Relaxed structures: P63/mmc Al5C3N(0001) on I4/mmm Sr2TiO4(001)

5 cells of Al5C3N(0001) on 3 of Sr2TiO4(001), with [1-100] along [1-10]; the film is strained by −0.9% and −4.6% in the plane and +1.2% along its normal. The learned potential PET-MAD placed the film on the substrate, for up to three pairs of terminations. DFT then relaxed up to 6 Å on each side of the interface, with the rest of the substrate held and the rest of the film rigid, and the same atoms of each slab alone.

The interface (50 Al, 30 C, 10 N, 36 O, 18 Sr and 9 Ti atoms), relaxed in r2SCAN+rVV10:
153
Lattice="3.8813 3.8813 0 -7.7626 3.8813 0 0 0 51.2" pbc="T T F"
O -3.888 3.88 6.535
O -0.007 3.88 6.535
O 3.875 3.88 6.535
Sr -1.936 1.946 6.701
Sr 1.946 1.946 6.701
Sr -1.936 5.828 6.701
Ti 0.002 0.004 8.475
O -3.884 1.942 8.486
O -0.003 1.942 8.486
O -5.825 3.882 8.488
Ti -3.879 3.885 8.475
O -1.944 3.882 8.488
Ti 0.002 3.885 8.475
O 1.937 3.882 8.488
O -3.884 5.823 8.486
Sr -1.939 1.944 10.333
Sr 1.942 1.944 10.333
Sr -1.939 5.825 10.333
O -3.886 3.882 10.488
O -0.005 3.882 10.488
O 3.876 3.882 10.488
O -1.941 1.941 12.801
O 1.941 1.941 12.801
O -1.941 5.822 12.801
Sr 0 0 12.959
Sr -3.881 3.881 12.959
Sr 0 3.881 12.959
O -3.881 1.941 14.79
Ti -1.941 1.941 14.79
O 0 1.941 14.79
Ti 1.941 1.941 14.79
O -5.822 3.881 14.79
O -1.941 3.881 14.79
O 1.941 3.881 14.79
O -3.881 5.822 14.79
Ti -1.941 5.822 14.79
Sr 0 0 16.621
Sr -3.881 3.881 16.621
Sr 0 3.881 16.621
O -1.941 1.941 16.78
O 1.941 1.941 16.78
O -1.941 5.822 16.78
O -7.758 3.884 19.072
O -3.888 3.862 19.099
O -0.012 3.869 19.1
Sr -1.904 1.911 19.241
Sr -1.969 5.857 19.24
Sr 1.944 1.944 19.263
Ti -3.864 3.879 21.018
Ti -0.002 3.898 21.02
Ti 0.011 0.01 21.133
O 0.01 1.965 21.129
O -5.793 3.887 21.125
O -1.941 3.868 21.055
O 1.91 3.882 21.077
O -3.877 5.786 21.072
O -0.008 5.818 21.056
Sr -1.911 1.935 22.874
Sr -1.946 5.85 22.873
O -3.947 7.685 22.938
Sr -5.776 5.865 23
O -3.743 3.761 23.178
O -0.12 4.018 23.179
Al -3.597 3.559 25.015
Al -0.323 4.167 25.015
N -1.742 2.926 25.421
N -0.957 6.021 25.421
N 1.442 3.716 25.572
N -4.049 5.323 25.571
N 0.677 0.679 25.658
Al -1.132 1.153 25.88
Al -2.732 6.632 25.878
Al 1.965 1.967 26.001
Al -1.742 3.068 27.528
Al -0.817 6.023 27.527
Al 1.317 3.787 27.673
Al -3.978 5.2 27.673
Al 0.635 0.637 27.757
C -1.179 1.219 27.951
C 1.982 1.983 28.024
C -2.664 6.584 27.951
C -3.488 3.463 28.093
C -0.419 4.277 28.093
Al -1.196 1.209 29.905
Al -2.673 6.568 29.904
Al 1.961 1.962 29.952
Al -3.484 3.47 29.962
Al -0.412 4.279 29.962
C 0.658 0.659 30.943
C -1.671 2.988 30.943
C 1.434 3.764 30.943
C -4 5.316 30.943
C -0.895 6.093 30.943
Al -2.959 1.699 31.943
Al 0.146 2.475 31.943
Al 3.251 3.251 31.943
Al -5.288 4.027 31.943
Al -2.183 4.804 31.943
C -2.973 1.689 33.859
C 0.132 2.466 33.859
C 3.238 3.242 33.859
C -5.301 4.018 33.859
C -2.196 4.794 33.859
Al 0.674 0.678 34.171
Al -1.655 3.007 34.171
Al 1.45 3.783 34.171
Al -3.984 5.335 34.171
Al -0.879 6.112 34.171
N 0.675 0.676 36.195
Al -2.97 1.689 36.194
Al 0.135 2.465 36.194
N -1.654 3.005 36.195
Al 3.24 3.241 36.194
N 1.451 3.781 36.195
Al -5.299 4.017 36.194
Al -2.193 4.794 36.194
N -3.983 5.333 36.195
N -0.878 6.11 36.195
Al 0.675 0.677 38.22
Al -1.654 3.006 38.22
Al 1.451 3.782 38.22
Al -3.982 5.334 38.22
Al -0.877 6.111 38.22
C -2.971 1.688 38.532
C 0.134 2.464 38.532
C 3.239 3.241 38.532
C -5.3 4.017 38.532
C -2.195 4.793 38.532
Al -2.964 1.69 40.444
Al 0.141 2.466 40.444
Al -5.293 4.019 40.444
Al -2.188 4.795 40.444
Al -4.516 7.124 40.444
C -1.677 2.979 41.434
C 1.428 3.755 41.434
C -7.111 4.532 41.434
C -4.006 5.308 41.434
C -0.901 6.084 41.434
Al -1.164 1.161 42.453
Al -3.492 3.49 42.453
Al -0.387 4.266 42.453
Al -5.821 5.819 42.453
Al -2.716 6.595 42.453
C -1.156 1.172 44.388
C 1.949 1.948 44.388
C -3.485 3.501 44.388
C -0.38 4.277 44.388
C -2.708 6.606 44.388
Al 0.633 0.633 44.672
Al -1.696 2.961 44.672
Al 1.409 3.738 44.672
Al -4.025 5.29 44.672
Al -0.92 6.066 44.672

The strained slab of P63/mmc Al5C3N(0001) alone (50 Al, 30 C and 10 N atoms), relaxed in r2SCAN+rVV10:
90
Lattice="3.8813 3.8813 0 -7.7626 3.8813 0 0 0 33.6" pbc="T T F"
N 0.633 0.636 7.281
N -1.696 2.965 7.281
N 1.409 3.741 7.281
N -4.024 5.294 7.281
N -0.919 6.07 7.281
Al -1.158 1.174 7.416
Al 1.948 1.95 7.416
Al -3.486 3.503 7.416
Al -0.381 4.279 7.416
Al -2.71 6.608 7.416
Al 0.635 0.637 9.337
Al -1.694 2.966 9.337
Al 1.411 3.743 9.337
Al -4.023 5.295 9.337
Al -0.918 6.071 9.337
C -1.153 1.179 9.67
C 1.952 1.955 9.67
C -3.481 3.508 9.67
C -0.376 4.284 9.67
C -2.705 6.613 9.67
Al -1.162 1.17 11.583
Al 1.943 1.947 11.583
Al -3.491 3.499 11.583
Al -0.386 4.275 11.583
Al -2.715 6.604 11.583
C 0.656 0.66 12.586
C -1.672 2.989 12.586
C 1.433 3.765 12.586
C -4.001 5.318 12.586
C -0.896 6.094 12.586
Al -2.96 1.7 13.587
Al 0.145 2.477 13.587
Al 3.25 3.253 13.587
Al -5.289 4.029 13.587
Al -2.184 4.805 13.587
C -2.974 1.691 15.503
C 0.131 2.467 15.503
C 3.236 3.243 15.503
C -5.303 4.02 15.503
C -2.198 4.796 15.503
Al 0.672 0.68 15.814
Al -1.657 3.008 15.814
Al 1.449 3.785 15.814
Al -3.985 5.337 15.814
Al -0.88 6.113 15.814
N 0.673 0.677 17.838
Al -2.971 1.69 17.837
Al 0.134 2.466 17.837
N -1.655 3.006 17.838
Al 3.239 3.243 17.837
N 1.45 3.783 17.838
Al -5.3 4.019 17.837
Al -2.195 4.795 17.837
N -3.984 5.335 17.838
N -0.879 6.111 17.838
Al 0.674 0.678 19.863
Al -1.655 3.007 19.863
Al 1.45 3.783 19.863
Al -3.984 5.336 19.863
Al -0.879 6.112 19.863
C -2.973 1.69 20.176
C 0.132 2.466 20.176
C 3.237 3.242 20.176
C -5.302 4.018 20.176
C -2.196 4.795 20.176
Al -2.965 1.691 22.087
Al 0.14 2.468 22.087
Al 3.245 3.244 22.087
Al -5.294 4.02 22.087
Al -2.189 4.796 22.087
C 0.65 0.652 23.077
C -1.678 2.981 23.077
C 1.427 3.757 23.077
C -4.007 5.309 23.077
C -0.902 6.086 23.077
Al -1.165 1.163 24.097
Al 1.94 1.939 24.097
Al -3.494 3.492 24.097
Al -0.389 4.268 24.097
Al -2.718 6.597 24.097
C -1.157 1.173 26.032
C 1.948 1.95 26.032
C -3.486 3.502 26.032
C -0.381 4.279 26.032
C -2.71 6.607 26.032
Al 0.631 0.634 26.316
Al -1.697 2.963 26.316
Al 1.408 3.739 26.316
Al -4.026 5.292 26.316
Al -0.921 6.068 26.316

The interface (50 Al, 30 C, 10 N, 36 O, 18 Sr and 9 Ti atoms), relaxed in r2SCAN+rVV10:
153
Lattice="3.8813 3.8813 0 -7.7626 3.8813 0 0 0 51.2" pbc="T T F"
O -3.888 3.88 6.71
O -0.007 3.88 6.71
O 3.875 3.88 6.71
Sr -1.936 1.946 6.876
Sr 1.946 1.946 6.876
Sr -1.936 5.828 6.876
Ti 0.002 0.004 8.65
Ti -3.879 3.885 8.65
Ti 0.002 3.885 8.65
O -3.884 1.942 8.662
O -0.003 1.942 8.662
O -5.825 3.882 8.663
O -1.944 3.882 8.663
O 1.937 3.882 8.663
O -3.884 5.823 8.662
Sr -1.939 1.944 10.508
Sr 1.942 1.944 10.508
Sr -1.939 5.825 10.508
O -3.886 3.882 10.663
O -0.005 3.882 10.663
O 3.876 3.882 10.663
O -1.941 1.941 12.976
O 1.941 1.941 12.976
O -1.941 5.822 12.976
Sr 0 0 13.135
Sr -3.881 3.881 13.135
Sr 0 3.881 13.135
O -3.881 1.941 14.965
Ti -1.941 1.941 14.965
O 0 1.941 14.965
Ti 1.941 1.941 14.965
O -5.822 3.881 14.965
O -1.941 3.881 14.965
O 1.941 3.881 14.965
O -3.881 5.822 14.965
Ti -1.941 5.822 14.965
Sr 0 0 16.796
Sr -3.881 3.881 16.796
Sr 0 3.881 16.796
O -1.941 1.941 16.955
O 1.941 1.941 16.955
O -1.941 5.822 16.955
O -3.887 7.755 19.203
O -3.798 3.823 19.309
O -0.058 3.963 19.309
Sr -1.961 1.969 19.427
Sr -5.809 5.834 19.389
Sr -1.911 5.8 19.427
O -0.001 1.944 21.139
Ti -7.746 3.897 21.127
O -5.817 3.879 21.139
O 1.956 3.906 21.177
O -3.854 5.835 21.177
Ti -3.872 3.887 21.285
Ti 0.007 3.889 21.285
O -3.879 1.946 21.425
O -1.934 3.881 21.427
Sr -5.795 5.847 22.845
Sr -1.829 1.871 23.086
Sr -2.008 5.932 23.085
O -7.715 3.927 23.185
O 0.214 3.629 23.287
O -4.133 4.093 23.287
Al -3.901 7.74 25.086
Al 0.621 3.214 25.172
Al -4.545 4.499 25.171
C 2.491 2.491 25.496
C -0.555 1.759 25.719
C -6.002 3.326 25.719
Al -2.331 2.352 25.955
C -2.86 4.136 25.954
C 0.255 4.901 25.954
Al -1.527 5.431 25.955
Al 2.584 2.584 27.494
Al -0.401 1.76 27.656
Al -6.002 3.479 27.657
Al -2.936 4.159 27.84
Al 0.278 4.826 27.84
C -2.338 2.3 28.729
C 0.79 3.061 28.727
C 3.867 3.867 28.666
C -4.702 4.671 28.727
C -1.581 5.425 28.729
Al 1.31 1.31 29.717
Al -4.21 2.812 29.726
Al -1.069 3.552 29.726
Al 2.098 4.358 29.706
Al -3.405 5.979 29.706
C 1.282 1.282 31.634
C -4.152 2.834 31.634
C -1.047 3.61 31.634
C 2.059 4.387 31.634
C -3.375 5.939 31.634
Al -2.364 2.293 31.944
Al 0.741 3.07 31.944
Al 3.846 3.846 31.944
Al -4.693 4.622 31.944
Al -1.588 5.398 31.944
Al 1.279 1.281 33.965
N -2.365 2.294 33.968
Al -4.155 2.834 33.965
N 0.74 3.071 33.968
Al -1.05 3.61 33.965
N 3.845 3.847 33.968
Al 2.055 4.386 33.965
N -4.694 4.623 33.968
N -1.589 5.399 33.968
Al -3.379 5.939 33.965
Al -2.366 2.294 35.991
Al 0.739 3.07 35.991
Al 3.844 3.846 35.991
Al -4.695 4.623 35.991
Al -1.589 5.399 35.991
C 1.28 1.282 36.304
C -4.154 2.835 36.304
C -1.049 3.611 36.304
C 2.057 4.387 36.304
C -3.377 5.94 36.304
Al 1.27 1.273 38.22
Al -4.164 2.826 38.22
Al -1.059 3.602 38.22
Al 2.046 4.378 38.22
Al -3.388 5.931 38.22
C -2.346 2.314 39.222
C 0.759 3.09 39.222
C 3.864 3.866 39.222
C -4.675 4.642 39.222
C -1.57 5.419 39.222
Al -0.528 1.802 40.222
Al 2.577 2.579 40.222
Al -5.962 3.355 40.222
Al -2.857 4.131 40.222
Al 0.248 4.907 40.222
C -0.537 1.792 42.129
C 2.568 2.569 42.129
C -5.971 3.345 42.129
C -2.866 4.121 42.129
C 0.239 4.897 42.129
Al 0.004 0.005 42.467
Al -2.325 2.334 42.467
Al 0.78 3.11 42.467
Al -4.654 4.662 42.467
Al -1.548 5.439 42.467
Al -0.534 1.793 44.389
Al -5.968 3.346 44.389
Al -2.863 4.122 44.389
Al 0.242 4.899 44.389
Al -5.192 6.451 44.389
N -2.325 2.331 44.526
N 0.781 3.107 44.526
N -7.758 3.883 44.526
N -4.653 4.66 44.526
N -1.548 5.436 44.526

The strained slab of P63/mmc Al5C3N(0001) alone (50 Al, 30 C and 10 N atoms), relaxed in r2SCAN+rVV10:
90
Lattice="3.8813 3.8813 0 -7.7626 3.8813 0 0 0 33.6" pbc="T T F"
Al 0.009 0.009 7.301
Al -2.32 2.338 7.301
Al 0.785 3.115 7.301
Al -4.649 4.667 7.301
Al -1.544 5.443 7.301
C -0.53 1.798 7.567
C 2.574 2.575 7.567
C -5.964 3.351 7.567
C -2.859 4.127 7.567
C 0.245 4.904 7.567
Al -0.517 1.812 9.5
Al 2.588 2.589 9.5
Al -5.95 3.365 9.5
Al -2.845 4.141 9.5
Al 0.26 4.918 9.5
C -2.334 2.324 10.508
C 0.771 3.1 10.508
C 3.876 3.876 10.507
C -4.663 4.652 10.508
C -1.558 5.428 10.507
Al 1.282 1.282 11.511
Al -4.152 2.834 11.511
Al -1.047 3.611 11.511
Al 2.058 4.387 11.511
Al -3.376 5.94 11.511
C 1.291 1.291 13.426
C -4.143 2.844 13.426
C -1.038 3.62 13.426
C 2.067 4.396 13.426
C -3.367 5.949 13.426
Al -2.355 2.303 13.736
Al 0.75 3.079 13.736
Al 3.855 3.855 13.736
Al -4.684 4.632 13.736
Al -1.579 5.408 13.736
Al 1.288 1.291 15.758
N -2.356 2.304 15.761
Al -4.146 2.843 15.758
N 0.749 3.08 15.761
Al -1.041 3.62 15.758
N 3.854 3.857 15.761
Al 2.064 4.396 15.758
N -4.685 4.633 15.761
N -1.58 5.409 15.761
Al -3.37 5.948 15.758
Al -2.357 2.303 17.784
Al 0.748 3.08 17.784
Al 3.853 3.856 17.784
Al -4.686 4.632 17.784
Al -1.581 5.409 17.784
C 1.289 1.292 18.097
C -4.145 2.844 18.097
C -1.04 3.62 18.097
C 2.065 4.397 18.097
C -3.369 5.949 18.097
Al 1.278 1.283 20.013
Al -4.155 2.835 20.013
Al -1.051 3.612 20.013
Al 2.055 4.388 20.013
Al -3.379 5.941 20.013
C -2.338 2.323 21.015
C 0.768 3.099 21.015
C 3.873 3.876 21.015
C -4.666 4.652 21.015
C -1.561 5.428 21.015
Al -0.519 1.812 22.015
Al 2.586 2.588 22.015
Al -5.953 3.364 22.015
Al -2.848 4.141 22.015
Al 0.257 4.917 22.015
C -0.528 1.802 23.922
C 2.577 2.578 23.922
C -5.962 3.354 23.922
C -2.857 4.131 23.922
C 0.248 4.907 23.922
Al 0.013 0.015 24.26
Al -2.316 2.343 24.26
Al 0.789 3.12 24.26
Al -4.645 4.672 24.26
Al -1.54 5.448 24.26
Al -0.525 1.803 26.182
Al 2.58 2.579 26.182
Al -5.959 3.356 26.182
Al -2.854 4.132 26.182
Al 0.251 4.908 26.182
N -2.316 2.34 26.319
N 0.789 3.117 26.319
N -7.75 3.893 26.319
N -4.644 4.669 26.319
N -1.539 5.445 26.319
